Relaxed point defects in Cs2NdScS4 (P2/c)

Each is one defect in a periodic cell, named by the atoms that it adds and removes. Nearby atoms may have rearranged, and its site needn't be the most stable one. Unless it was free, the lattice is the bulk crystal's, which may come from another functional.

One S vacancy (Cs12Nd6S23Sc6, charge +2), loosely relaxed in r2SCAN+rVV10:
47
Lattice="1.945 8.0883 -6.6918 8.3467 -8.0883 -0.0213 -6.4017 -8.0883 -6.6705" pbc="T T T"
Nd 3.433 -7.055 -11.748
Cs -0.784 -5.012 -11.726
Cs -0.78 -1.07 -11.733
S -3.819 -1.16 -10.265
S -3.92 -4.953 -10.086
S 4.4 -4.952 -10.08
S 1.245 -7.047 -9.878
S 1.45 -3.173 -9.902
S 1.3 1.202 -9.879
Sc 2.317 -5.244 -8.605
Nd 2.32 -0.875 -8.521
Sc 2.42 -13.115 -8.369
Nd 2.454 -9.215 -8.359
Cs 6.61 -3.068 -8.352
Cs -1.743 0.984 -8.384
Cs -1.743 -7.054 -8.315
Cs -1.734 -3.078 -8.341
Sc 2.436 3.09 -8.292
S 3.559 -6.893 -7.025
S 3.539 1.109 -6.961
S -4.786 -6.96 -6.922
S 3.448 -11.251 -6.76
S 3.434 4.92 -6.773
S 0.456 -13.016 -6.588
S 0.667 -4.8 -6.631
S 0.433 3.119 -6.609
S 8.666 -1.158 -6.466
S 0.371 -9.192 -6.422
S 0.448 -1.218 -6.441
Cs 5.624 -9.063 -5.091
Nd 1.541 -6.983 -5.073
Cs -2.748 -5.025 -5.056
Sc 1.459 -11.15 -5.02
Cs 5.656 -5.009 -5.028
Cs 5.649 -1.025 -5.013
Nd 1.474 1.042 -5
Sc 1.467 4.996 -5.005
Sc 1.22 -3.062 -4.759
S 2.566 -1.215 -3.591
S 2.585 -9.214 -3.529
S 2.47 -4.88 -3.427
S 7.804 -3.164 -3.289
S -0.663 -3.146 -3.188
S 7.701 -6.952 -3.144
Cs 4.668 -7.04 -1.668
Cs 4.677 -3.053 -1.64
Nd 0.475 -1.029 -1.63

One Cs vacancy (Cs11Nd6S24Sc6, charge -1), loosely relaxed in r2SCAN+rVV10:
47
Lattice="1.945 8.0883 -6.6918 8.3467 -8.0883 -0.0213 -6.4017 -8.0883 -6.6705" pbc="T T T"
Nd 3.4 -7.021 -11.715
Cs -0.77 -5.029 -11.715
Cs -0.787 -0.992 -11.668
S -3.834 -1.138 -10.259
S -3.897 -4.911 -10.09
S 4.409 -4.939 -10.121
S 1.368 -3.149 -9.949
S 1.285 -6.961 -9.82
S 1.282 1.151 -9.796
Cs 6.66 -3.022 -8.51
Sc 2.43 -13.108 -8.367
Nd 2.419 -9.159 -8.369
Cs -1.741 -7.028 -8.351
Sc 2.414 -5.026 -8.371
Nd 2.427 -1.072 -8.372
Sc 2.449 3.07 -8.372
Cs -1.811 -2.969 -8.207
Cs -1.765 0.948 -8.227
S 3.488 -6.935 -6.978
S 3.591 1.127 -6.951
S -4.767 -6.934 -6.881
S 3.381 -11.254 -6.781
S 3.476 -3.165 -6.788
S 3.463 4.946 -6.772
S 0.409 -13.055 -6.625
S 0.429 -4.92 -6.608
S 0.448 3.166 -6.63
S 0.302 -9.224 -6.469
S 8.699 -1.143 -6.485
S 0.354 -1.134 -6.416
Cs 5.645 -5.161 -5.067
Cs 5.649 -1.055 -5.071
Sc 1.429 -11.161 -5.027
Nd 1.456 -7.036 -5.022
Cs -2.721 -4.883 -4.981
Sc 1.474 -3.066 -5.024
Nd 1.469 1.069 -5.028
Sc 1.467 5.018 -5.019
S 2.56 -9.246 -3.63
S 2.616 -1.124 -3.588
S 2.508 -4.957 -3.444
S 7.797 -3.163 -3.318
S -0.463 -3.161 -3.246
S 7.773 -6.927 -3.112
Cs 4.691 -7.178 -1.853
Cs 4.663 -3.091 -1.698
Nd 0.502 -1.048 -1.686

One Nd vacancy (Cs12Nd5S24Sc6, charge -3), loosely relaxed in r2SCAN+rVV10:
47
Lattice="1.945 8.0883 -6.6918 8.3467 -8.0883 -0.0213 -6.4017 -8.0883 -6.6705" pbc="T T T"
Cs -0.848 -0.954 -11.773
Cs -0.667 -5.033 -11.726
S -3.754 -1.324 -10.214
S -3.916 -4.985 -10.136
S 4.367 -4.86 -10.099
S 1.355 -3.091 -9.958
S 1.316 1.139 -9.808
S 1.241 -6.885 -9.714
Nd 2.462 -9.056 -8.503
Sc 2.445 -5.037 -8.47
Cs -1.846 0.979 -8.525
Cs 6.589 -3.098 -8.393
Nd 2.446 -1.067 -8.364
Sc 2.423 3.082 -8.367
Sc 2.417 -13.126 -8.261
Cs -1.744 -7.067 -8.341
Cs -1.758 -3.183 -8.312
S -4.747 -6.908 -6.976
S 3.599 -6.936 -6.922
S 3.56 1.136 -6.929
S 3.457 -11.187 -6.771
S 3.488 4.916 -6.801
S 0.443 -12.936 -6.667
S 3.45 -3.107 -6.734
S 0.421 3.06 -6.666
S 0.358 -9.193 -6.456
S 0.448 -4.911 -6.539
S 8.644 -1.305 -6.503
S 0.31 -1.135 -6.471
Sc 1.449 -11.252 -5.058
Cs 5.652 -4.995 -5.052
Cs 5.629 -9.113 -5.021
Nd 1.472 -7.04 -5.037
Cs -2.844 -5.056 -4.968
Sc 1.451 -3.058 -4.991
Cs 5.725 -0.914 -4.972
Nd 1.454 1.062 -5.01
Sc 1.47 5.048 -5.011
S 2.554 -1.141 -3.581
S 2.61 -9.16 -3.546
S 2.506 -4.945 -3.408
S 7.814 -3.139 -3.304
S -0.533 -3.142 -3.249
S 7.671 -6.964 -3.149
Cs 4.688 -2.989 -1.713
Cs 4.763 -7.061 -1.524
Nd 0.444 -0.975 -1.533

One Nd vacancy (Cs12Nd5S24Sc6, charge -2, atomic moments summing to 0.6 μB), loosely relaxed in r2SCAN+rVV10:
47
Lattice="1.945 8.0883 -6.6918 8.3467 -8.0883 -0.0213 -6.4017 -8.0883 -6.6705" pbc="T T T"
Cs -0.851 -0.947 -11.773
Cs -0.691 -5.018 -11.721
S -3.776 -1.299 -10.268
S 4.303 -4.898 -10.151
S -3.907 -4.976 -10.139
S 1.358 -3.077 -9.959
S 1.304 1.145 -9.815
S 1.267 -6.85 -9.714
Nd 2.479 -9.064 -8.511
Cs -1.829 0.944 -8.503
Cs -1.742 -7.065 -8.354
Sc 2.377 -5.014 -8.395
Cs 6.58 -3.161 -8.411
Nd 2.432 -1.049 -8.362
Sc 2.424 3.074 -8.363
Sc 2.483 -13.117 -8.307
Cs -1.76 -3.147 -8.336
S -4.744 -6.889 -6.978
S 3.579 -6.919 -6.928
S 3.566 1.138 -6.925
S 3.473 -11.16 -6.773
S 3.446 -3.118 -6.754
S 3.471 4.912 -6.801
S 0.426 3.057 -6.654
S 0.529 -12.97 -6.592
S 0.357 -9.198 -6.481
S 0.432 -4.911 -6.538
S 8.599 -1.338 -6.53
S 0.322 -1.146 -6.458
Sc 1.454 -11.163 -5.066
Cs 5.642 -9.087 -5.011
Nd 1.471 -7.038 -5.022
Cs -2.804 -5.035 -4.988
Cs 5.655 -4.994 -5.044
Sc 1.453 -3.059 -4.977
Cs 5.713 -0.917 -4.96
Nd 1.459 1.051 -5.004
Sc 1.457 5.036 -5.014
S 2.607 -9.193 -3.552
S 2.566 -1.158 -3.563
S 2.503 -4.951 -3.411
S 7.803 -3.152 -3.283
S -0.529 -3.138 -3.245
S 7.687 -6.944 -3.132
Cs 4.683 -3.048 -1.685
Cs 4.76 -7.074 -1.536
Nd 0.446 -0.982 -1.54

One Sc vacancy (Cs12Nd6S24Sc5, charge -3), relaxed in r2SCAN+rVV10:
47
Lattice="1.945 8.0883 -6.6918 8.3467 -8.0883 -0.0213 -6.4017 -8.0883 -6.6705" pbc="T T T"
Cs -0.626 -4.974 -11.778
Nd 3.439 -6.889 -11.696
Cs -0.701 -1.095 -11.648
S -3.855 -1.12 -10.31
S -3.918 -4.912 -10.217
S 1.323 -6.95 -9.85
S 4.531 -5.186 -9.841
S 1.268 1.115 -9.753
S 1.279 -3.214 -9.723
Cs -1.744 -6.811 -8.462
Sc 2.432 -13.088 -8.351
Sc 2.444 -5.03 -8.385
Cs -1.738 -3.029 -8.377
Cs 6.554 -3.038 -8.382
Nd 2.47 -1.134 -8.413
Sc 2.428 3.046 -8.354
Nd 2.382 -9.2 -8.309
Cs -1.752 0.857 -8.26
S 3.62 -11.293 -7.028
S -4.738 -6.993 -6.929
S 3.533 -7.045 -6.855
S 3.563 1.157 -6.908
S 0.441 -13.191 -6.824
S 3.451 4.936 -6.796
S 0.133 -8.855 -6.727
S 3.478 -3.153 -6.715
S 0.411 3.149 -6.633
S 0.428 -4.902 -6.514
S 8.689 -1.113 -6.486
S 0.35 -1.146 -6.413
Cs 5.52 -9.263 -5.059
Nd 1.416 -7.102 -5.016
Cs -2.801 -5.054 -4.968
Cs 5.6 -5.107 -5.021
Sc 1.454 -3.089 -5.005
Cs 5.651 -0.977 -5.025
Nd 1.464 1.053 -5.046
Sc 1.454 5.061 -5.035
S 2.603 -1.109 -3.562
S 2.682 -8.94 -3.375
S 2.457 -4.913 -3.41
S 7.781 -3.157 -3.343
S 7.708 -7.021 -3.207
S -0.549 -3.157 -3.236
Cs 4.677 -7.025 -1.67
Cs 4.706 -3.018 -1.669
Nd 0.481 -1.036 -1.675

One Sc vacancy (Cs12Nd6S24Sc5, charge -2, atomic moments summing to 0.6 μB), loosely relaxed in r2SCAN+rVV10:
47
Lattice="1.945 8.0883 -6.6918 8.3467 -8.0883 -0.0213 -6.4017 -8.0883 -6.6705" pbc="T T T"
Cs -0.677 -5.008 -11.751
Nd 3.498 -6.94 -11.65
Cs -0.716 -1.071 -11.637
S -3.849 -1.132 -10.259
S -3.889 -4.918 -10.212
S 1.31 -6.967 -9.884
S 4.504 -5.166 -9.867
S 1.287 1.104 -9.758
S 1.207 -3.221 -9.685
Sc 2.496 -13.157 -8.496
Cs -1.735 -6.882 -8.438
Sc 2.41 -5.036 -8.376
Cs 6.561 -3.033 -8.355
Nd 2.474 -1.146 -8.427
Sc 2.429 3.037 -8.366
Nd 2.32 -9.168 -8.344
Cs -1.771 -3.046 -8.291
Cs -1.747 0.907 -8.279
S 3.483 -11.372 -7.006
S 3.518 -7.058 -6.896
S -4.739 -7.002 -6.948
S 3.558 1.144 -6.91
S 0.592 -13.049 -6.785
S 3.443 4.932 -6.782
S 0.146 -8.867 -6.698
S 3.46 -3.167 -6.737
S 0.428 3.155 -6.618
S 0.423 -4.928 -6.523
S 8.699 -1.072 -6.471
S 0.348 -1.128 -6.431
Cs 5.535 -9.243 -5.082
Cs 5.584 -5.113 -5.059
Cs 5.631 -1.008 -5.051
Nd 1.468 1.035 -5.071
Nd 1.438 -7.095 -5.01
Cs -2.757 -5.102 -4.967
Sc 1.455 -3.091 -5.025
Sc 1.443 5.067 -5.033
S 2.589 -1.108 -3.58
S 2.461 -4.906 -3.417
S 7.782 -3.173 -3.358
S 2.765 -8.842 -3.304
S 7.704 -7.01 -3.191
S -0.546 -3.16 -3.25
Cs 4.671 -2.976 -1.702
Nd 0.487 -1.056 -1.675
Cs 4.696 -6.916 -1.606

One interstitial S atom (Cs12Nd6S25Sc6, charge -2), loosely relaxed in r2SCAN+rVV10:
49
Lattice="1.945 8.0883 -6.6918 8.3467 -8.0883 -0.0213 -6.4017 -8.0883 -6.6705" pbc="T T T"
Nd 3.446 -7.022 -11.722
Cs -0.66 -4.974 -11.732
Cs -0.786 -1.339 -11.474
S -3.857 -1.176 -10.252
S -4.002 -4.876 -10.158
S 4.47 -4.984 -10.079
S 1.514 -3.183 -9.894
S 1.384 -6.937 -9.785
S 1.354 1.167 -9.494
Cs -1.817 -6.997 -8.941
Sc 2.42 -13.136 -8.355
Cs 6.614 -3.009 -8.37
Cs -1.766 0.971 -8.409
Nd 2.43 -9.159 -8.331
Sc 2.525 -5.015 -8.313
Cs -1.755 -3.206 -8.272
Nd 2.514 -1.06 -8.332
Sc 2.489 3.086 -8.349
S 3.52 -6.984 -6.866
S -4.815 -6.91 -6.947
S 3.497 -11.282 -6.819
S 3.648 1.145 -6.807
S 0.655 -4.691 -6.683
S 3.619 -3.086 -6.718
S 3.445 4.945 -6.744
S 0.416 -13.073 -6.631
S 0.401 3.18 -6.616
S 0.446 -9.525 -6.486
S 0.331 -1.123 -6.47
S 8.673 -1.105 -6.498
S -1.443 -7.038 -6.035
Nd 1.06 -7.034 -5.147
Nd 1.421 1.076 -5.07
Sc 1.516 -11.174 -5.008
Cs 5.62 -9.101 -5.047
Cs 5.596 -5.089 -5.003
Sc 1.512 -3.069 -5.008
Cs 5.695 -1.028 -5.014
Sc 1.403 5.031 -5.027
Cs -2.836 -4.763 -4.75
S 2.563 -9.196 -3.636
S 2.56 -1.123 -3.624
S 2.446 -4.971 -3.45
S 7.766 -3.147 -3.293
S -0.475 -3.108 -3.225
S 7.702 -6.978 -3.149
Cs 4.618 -7.058 -1.773
Cs 4.627 -2.987 -1.674
Nd 0.532 -1.032 -1.651

One interstitial S atom (Cs12Nd6S25Sc6, charge -1, atomic moments summing to 0.6 μB), loosely relaxed in r2SCAN+rVV10:
49
Lattice="1.945 8.0883 -6.6918 8.3467 -8.0883 -0.0213 -6.4017 -8.0883 -6.6705" pbc="T T T"
Cs -0.634 -4.909 -11.805
Nd 3.423 -7.016 -11.721
Cs -0.86 -1.264 -11.403
S -4.061 -4.806 -10.166
S -3.891 -1.134 -10.227
S 4.503 -4.999 -10.073
S 1.494 -3.173 -9.872
S 1.357 -6.928 -9.776
S 1.344 1.168 -9.591
Cs -1.925 -6.88 -9.125
Cs 6.632 -3.045 -8.411
Sc 2.409 -13.097 -8.342
Nd 2.425 -9.144 -8.327
Sc 2.477 -5.005 -8.305
Cs -1.767 -3.122 -8.3
Nd 2.481 -1.044 -8.3
Cs -1.761 1.012 -8.33
Sc 2.451 3.096 -8.338
S 3.535 -6.967 -6.866
S -4.778 -6.934 -6.947
S 3.502 -11.277 -6.758
S 3.597 1.172 -6.809
S 3.552 -3.116 -6.734
S 3.413 4.967 -6.738
S 0.445 -13.04 -6.603
S 0.564 -4.734 -6.619
S 0.386 3.204 -6.608
S 0.31 -1.104 -6.465
S 8.653 -1.077 -6.506
S 0.477 -9.541 -6.38
S -1.009 -7.545 -6.379
Nd 1.293 -7.028 -5.054
Nd 1.373 1.103 -5.058
Cs 5.618 -9.148 -5.011
Cs -2.661 -5.115 -4.991
Cs 5.589 -5.052 -4.977
Sc 1.482 -3.063 -4.998
Cs 5.661 -1.054 -5.05
Sc 1.371 5.078 -5.033
Sc 1.564 -11.226 -4.905
S 2.586 -9.202 -3.551
S 2.522 -1.111 -3.636
S 2.463 -4.914 -3.397
S 7.739 -3.112 -3.261
S -0.529 -3.142 -3.247
S 7.688 -6.949 -3.113
Cs 4.623 -7.018 -1.724
Nd 0.497 -1.041 -1.67
Cs 4.617 -2.873 -1.633

One interstitial Cs atom (Cs13Nd6S24Sc6, charge +1), loosely relaxed in r2SCAN+rVV10:
49
Lattice="1.945 8.0883 -6.6918 8.3467 -8.0883 -0.0213 -6.4017 -8.0883 -6.6705" pbc="T T T"
Cs -0.584 -5.101 -11.932
Nd 3.441 -7.021 -11.708
Cs -0.971 -1.656 -11.37
S -3.974 -4.842 -10.193
S -3.877 -1.135 -10.221
S 4.403 -4.967 -10.049
S 1.446 -3.221 -9.902
S 1.331 -6.95 -9.802
S 1.397 1.147 -9.75
Cs -1.886 -6.992 -9.259
Sc 2.449 -13.068 -8.394
Nd 2.395 -9.133 -8.358
Cs -1.713 0.98 -8.425
Sc 2.455 -5.038 -8.332
Nd 2.466 -1.095 -8.349
Sc 2.469 3.082 -8.35
Cs -1.801 -3.212 -8.168
Cs 6.565 -3.014 -8.176
S 3.613 -6.974 -6.933
S -4.737 -6.901 -6.925
S 3.583 1.104 -6.883
S 3.427 -11.21 -6.801
S 3.438 4.916 -6.774
S 3.476 -3.166 -6.747
S 0.428 3.161 -6.653
S 0.488 -13.015 -6.634
S 0.559 -4.937 -6.562
S 0.335 -1.174 -6.488
S 8.713 -1.086 -6.495
S 0.403 -9.285 -6.342
Cs -1.69 -7.016 -6.03
Cs 5.674 -1.139 -5.113
Nd 1.399 1.073 -5.095
Sc 1.466 -11.19 -4.991
Cs 5.709 -8.953 -5.029
Cs 5.657 -5.036 -5.011
Sc 1.482 -3.079 -5.008
Sc 1.406 5.053 -5.041
Nd 1.675 -7.037 -4.922
Cs -3.034 -4.426 -4.603
S 2.551 -1.159 -3.659
S 2.673 -9.301 -3.554
S 2.556 -4.916 -3.368
S 7.78 -3.129 -3.295
S -0.468 -3.124 -3.227
S 7.753 -6.933 -3.109
Cs 4.712 -7.073 -1.693
Cs 4.692 -2.946 -1.675
Nd 0.537 -1.046 -1.669

One interstitial Nd atom (Cs12Nd7S24Sc6, charge +3), loosely relaxed in r2SCAN+rVV10:
49
Lattice="1.945 8.0883 -6.6918 8.3467 -8.0883 -0.0213 -6.4017 -8.0883 -6.6705" pbc="T T T"
Cs -0.622 -5.161 -11.969
Nd 3.53 -7.046 -11.721
Cs -1.044 -1.708 -11.358
S -3.977 -4.836 -10.191
S -3.926 -1.161 -10.191
S 4.399 -4.936 -10.068
S 1.276 1.106 -9.958
S 1.361 -6.947 -9.906
S 1.402 -3.269 -9.933
Cs -1.84 -6.964 -9.1
Sc 2.377 -12.87 -8.533
Nd 2.37 -9.062 -8.386
Sc 2.435 -5.078 -8.422
Nd 2.405 -1.16 -8.357
Cs -1.738 0.979 -8.415
Sc 2.431 3.14 -8.332
Cs -1.872 -3.153 -8.164
Cs 6.565 -2.991 -8.201
S 3.593 -6.952 -6.97
S 3.497 1.105 -7.031
S 3.336 -11.162 -6.811
S 3.331 -3.246 -6.769
S 3.416 4.869 -6.777
S 0.404 3.162 -6.674
S 0.548 -13.045 -6.641
S -4.164 -7.166 -6.582
S 0.301 -5.152 -6.533
S 0.306 -1.178 -6.475
S 8.778 -1.061 -6.529
S 0.241 -9.116 -6.36
Nd -1.427 -7.102 -5.826
Cs 5.64 -1.083 -5.19
Nd 1.412 1.09 -5.106
Sc 1.405 5.065 -5.072
Sc 1.437 -11.242 -4.968
Cs 5.653 -5.023 -5.029
Sc 1.432 -3.021 -4.965
Cs 5.736 -8.904 -4.946
Nd 1.872 -7.024 -4.844
Cs -3.009 -4.432 -4.703
S 2.584 -1.141 -3.699
S 2.618 -9.344 -3.563
S 2.512 -4.857 -3.362
S 7.726 -3.068 -3.339
S -0.481 -3.061 -3.19
S 7.85 -6.898 -3.009
Cs 4.754 -7.057 -1.691
Cs 4.658 -2.958 -1.663
Nd 0.644 -1.036 -1.645

One interstitial Nd atom (Cs12Nd7S24Sc6, charge +2, atomic moments summing to 0.4 μB), relaxed in r2SCAN+rVV10:
49
Lattice="1.945 8.0883 -6.6918 8.3467 -8.0883 -0.0213 -6.4017 -8.0883 -6.6705" pbc="T T T"
Cs -0.64 -5.159 -11.951
Nd 3.541 -7.056 -11.737
Cs -1.023 -1.652 -11.388
S -3.978 -4.85 -10.197
S -3.909 -1.154 -10.184
S 4.396 -4.933 -10.079
S 1.286 1.133 -9.954
S 1.368 -6.955 -9.896
S 1.4 -3.255 -9.939
Cs -1.841 -6.963 -9.062
Sc 2.392 -12.908 -8.504
Nd 2.369 -9.068 -8.376
Sc 2.431 -5.072 -8.411
Nd 2.39 -1.141 -8.36
Cs -1.735 0.982 -8.42
Sc 2.413 3.116 -8.352
Cs -1.85 -3.17 -8.17
Cs 6.57 -3.011 -8.215
S 3.589 -6.948 -6.96
S 3.501 1.099 -7.016
S 3.346 -11.167 -6.812
S 3.353 -3.223 -6.78
S 3.418 4.865 -6.783
S 0.535 -13.045 -6.632
S -4.255 -7.182 -6.588
S 0.405 3.153 -6.646
S 0.36 -5.128 -6.506
S 0.302 -1.173 -6.477
S 8.761 -1.072 -6.531
S 0.24 -9.106 -6.385
Nd -1.455 -7.046 -5.868
Cs 5.645 -1.072 -5.165
Nd 1.417 1.074 -5.092
Sc 1.414 5.073 -5.069
Sc 1.433 -11.221 -4.988
Cs 5.729 -8.915 -4.966
Cs 5.651 -5.019 -5.021
Sc 1.443 -3.022 -4.975
Nd 1.832 -7.057 -4.856
Cs -2.997 -4.476 -4.731
S 2.591 -1.136 -3.683
S 2.614 -9.339 -3.546
S 2.505 -4.875 -3.38
S 7.746 -3.09 -3.319
S -0.475 -3.062 -3.194
S 7.837 -6.904 -3.025
Cs 4.75 -7.057 -1.685
Cs 4.665 -2.948 -1.669
Nd 0.655 -1.017 -1.625

One interstitial Sc atom (Cs12Nd6S24Sc7, charge +3), loosely relaxed in r2SCAN+rVV10:
49
Lattice="1.945 8.0883 -6.6918 8.3467 -8.0883 -0.0213 -6.4017 -8.0883 -6.6705" pbc="T T T"
Cs -0.738 -1.067 -11.937
Nd 3.332 -7.042 -11.756
Cs -0.702 -5.143 -11.844
S -3.815 -1.079 -10.392
S -3.954 -4.999 -10.193
S 4.317 -4.949 -10.078
S 1.392 -3.169 -9.986
S 1.331 -7.021 -9.74
S 1.25 1.092 -9.74
Cs -1.687 -3.071 -9.081
Sc 2.444 -13.256 -8.512
Cs -1.772 -7.019 -8.379
Sc 2.41 -5.055 -8.413
Cs 6.562 -3.063 -8.446
Nd 2.373 -1.076 -8.357
Nd 2.635 -9.129 -8.32
Sc 2.399 2.941 -8.294
Cs -1.859 0.87 -8.223
S -4.861 -7.017 -6.998
S 3.428 -6.8 -6.869
S 3.489 1.069 -6.916
S 3.373 -3.163 -6.778
S 3.406 4.875 -6.838
S 0.677 -12.878 -6.628
S 4.594 -10.964 -6.603
S 0.405 3.122 -6.64
S 0.488 -9.284 -6.48
S 0.209 -4.829 -6.544
S 8.624 -1.157 -6.525
S 0.16 -1.241 -6.419
Sc -1.343 -3.048 -5.815
Sc 1.422 5.031 -5.069
Nd 1.341 -7.067 -4.983
Cs 5.693 -4.832 -5.043
Cs 5.651 -1.023 -4.96
Nd 1.416 1.06 -5.024
Sc 1.7 -3.106 -4.901
Sc 1.362 -11.125 -4.847
Cs 5.349 -8.434 -4.732
Cs -3.097 -5.544 -4.713
S 2.551 -1.152 -3.588
S 2.474 -9.206 -3.512
S -0.677 -3.146 -3.451
S 2.449 -4.981 -3.396
S 7.938 -3.122 -3.189
S 7.697 -6.929 -3.121
Cs 4.745 -3.032 -1.703
Nd 0.441 -1.099 -1.675
Cs 4.646 -6.987 -1.544

S in place of one Cs atom (Cs11Nd6S25Sc6, charge +1), loosely relaxed in r2SCAN+rVV10:
48
Lattice="1.945 8.0883 -6.6918 8.3467 -8.0883 -0.0213 -6.4017 -8.0883 -6.6705" pbc="T T T"
Nd 3.25 -7.108 -11.782
Cs -0.736 -4.94 -11.681
Cs -0.711 -0.958 -11.629
S 4.724 -4.918 -10.596
S -3.836 -1.086 -10.326
S -3.915 -4.878 -10.11
S 1.659 -3.265 -9.95
S 1.312 -6.873 -9.806
S 1.376 1.115 -9.742
Sc 2.383 -12.898 -8.465
Cs 6.681 -3.17 -8.476
Nd 2.447 -9.06 -8.415
Nd 2.517 -1.088 -8.356
Cs -1.683 1.03 -8.4
Cs -1.738 -6.989 -8.295
Cs -1.764 -3.065 -8.3
Sc 2.491 2.996 -8.346
Sc 2.291 -5.029 -8.142
S 3.429 -11.155 -6.876
S 3.572 -6.917 -6.95
S 3.626 1.13 -6.885
S -4.754 -6.625 -6.795
S 0.443 -12.984 -6.656
S 3.511 -3.217 -6.742
S 3.489 4.952 -6.748
S 0.417 -4.915 -6.551
S 0.492 3.135 -6.604
S 0.322 -9.15 -6.511
S 8.669 -1.168 -6.543
S 0.409 -1.138 -6.447
Sc 1.458 -11.023 -5.217
Cs 5.674 -9.386 -5.057
Cs 5.624 -1.036 -5.053
Nd 1.471 -7.021 -4.955
S -4.031 -5.811 -4.995
Cs 5.708 -5.16 -5.005
Sc 1.51 -3.065 -4.984
Nd 1.494 1.058 -4.993
Sc 1.488 5.007 -5.043
S 2.629 -9.225 -3.641
S 2.617 -1.128 -3.546
S 2.532 -4.939 -3.415
S 7.79 -3.076 -3.35
S -0.497 -3.246 -3.287
S 7.866 -6.945 -2.958
Cs 4.69 -7.088 -1.762
Nd 0.465 -1.251 -1.755
Cs 4.664 -3.041 -1.69

S in place of one Cs atom (Cs11Nd6S25Sc6, charge +3), loosely relaxed in r2SCAN+rVV10:
48
Lattice="1.945 8.0883 -6.6918 8.3467 -8.0883 -0.0213 -6.4017 -8.0883 -6.6705" pbc="T T T"
Nd 3.457 -7.003 -11.754
Cs -0.708 -5.075 -11.709
Cs -0.838 -0.994 -11.656
S -3.879 -1.128 -10.236
S -3.939 -4.949 -10.09
S 4.422 -4.888 -10.131
S 1.341 -3.075 -9.964
S 1.414 -6.911 -9.779
S 1.215 1.13 -9.647
Sc 2.389 -4.841 -8.582
Cs 6.743 -2.948 -8.621
Sc 2.401 -13.315 -8.549
Nd 2.351 -9.171 -8.467
Cs -1.702 -7.049 -8.444
Nd 2.433 -1.006 -8.353
Cs -1.766 -3.038 -8.325
Cs -1.836 0.997 -8.289
Sc 2.341 2.89 -7.96
S -4.708 -6.922 -6.932
S 3.599 -3.209 -6.898
S 3.603 1.076 -6.833
S 0.623 -4.969 -6.692
S 3.445 4.866 -6.68
S 0.694 -12.877 -6.627
S 8.768 -1.125 -6.556
S 3.536 -10.863 -6.463
S 0.266 -9.214 -6.474
S 3.63 -7.4 -6.49
S 0.358 3.137 -6.515
S 0.318 -1.152 -6.447
S 4.713 -9.159 -6.149
Sc 1.635 -2.926 -5.362
Cs 5.734 -1.087 -5.06
Nd 1.185 -7.11 -4.957
Cs 5.673 -5.149 -4.983
Cs -2.611 -4.902 -5.021
Sc 1.457 5.04 -4.986
Sc 1.383 -11.042 -4.891
Nd 1.448 0.97 -4.943
S 2.669 -1.176 -3.653
S 2.5 -9.126 -3.54
S 1.955 -4.637 -3.348
S 0.129 -3.571 -3.302
S 7.814 -3.213 -3.263
S 7.732 -7.095 -3.097
Cs 4.69 -7.148 -1.798
Cs 4.667 -3.135 -1.658
Nd 0.665 -1.079 -1.605

S in place of one Cs atom (Cs11Nd6S25Sc6, charge -1), loosely relaxed in r2SCAN+rVV10:
48
Lattice="1.945 8.0883 -6.6918 8.3467 -8.0883 -0.0213 -6.4017 -8.0883 -6.6705" pbc="T T T"
Nd 3.436 -7.005 -11.692
Cs -0.703 -5.065 -11.748
Cs -0.761 -0.9 -11.662
S -3.806 -1.131 -10.289
S -3.89 -4.94 -10.094
S 4.399 -4.92 -10.066
S 1.349 -3.101 -9.931
S 1.353 -6.972 -9.769
S 1.272 1.196 -9.747
Sc 2.434 -13.214 -8.504
Cs -1.618 -3.106 -8.466
Cs 6.689 -3.012 -8.525
Sc 2.473 3.099 -8.353
Cs -1.69 -7.04 -8.331
Sc 2.42 -4.998 -8.326
Nd 2.423 -1.023 -8.308
Nd 2.602 -9.128 -8.234
Cs -1.805 0.847 -8.127
S -4.749 -6.937 -6.91
S 3.472 -6.76 -6.912
S 3.621 1.145 -6.918
S 3.483 -3.111 -6.752
S 3.505 4.951 -6.731
S 0.523 -12.998 -6.624
S 3.211 -11.415 -6.621
S 0.434 -4.9 -6.561
S 0.473 3.17 -6.599
S 8.708 -1.114 -6.482
S 4.637 -9.916 -6.409
S 0.346 -9.189 -6.433
S 0.349 -1.162 -6.382
Cs 5.671 -5.084 -5.051
Nd 1.457 -7.003 -4.971
Cs -2.665 -4.83 -5.005
Sc 1.5 -3.053 -4.992
Cs 5.698 -1.053 -5.013
Nd 1.491 1.038 -5.041
Sc 1.47 5.043 -5.014
Sc 1.332 -11.113 -4.862
S 2.516 -9.231 -3.551
S 2.644 -1.115 -3.56
S 2.545 -4.943 -3.391
S 7.872 -3.134 -3.262
S -0.434 -3.153 -3.213
S 7.765 -6.969 -3.145
Cs 4.7 -7.199 -1.871
Cs 4.726 -3.058 -1.675
Nd 0.536 -1.067 -1.656
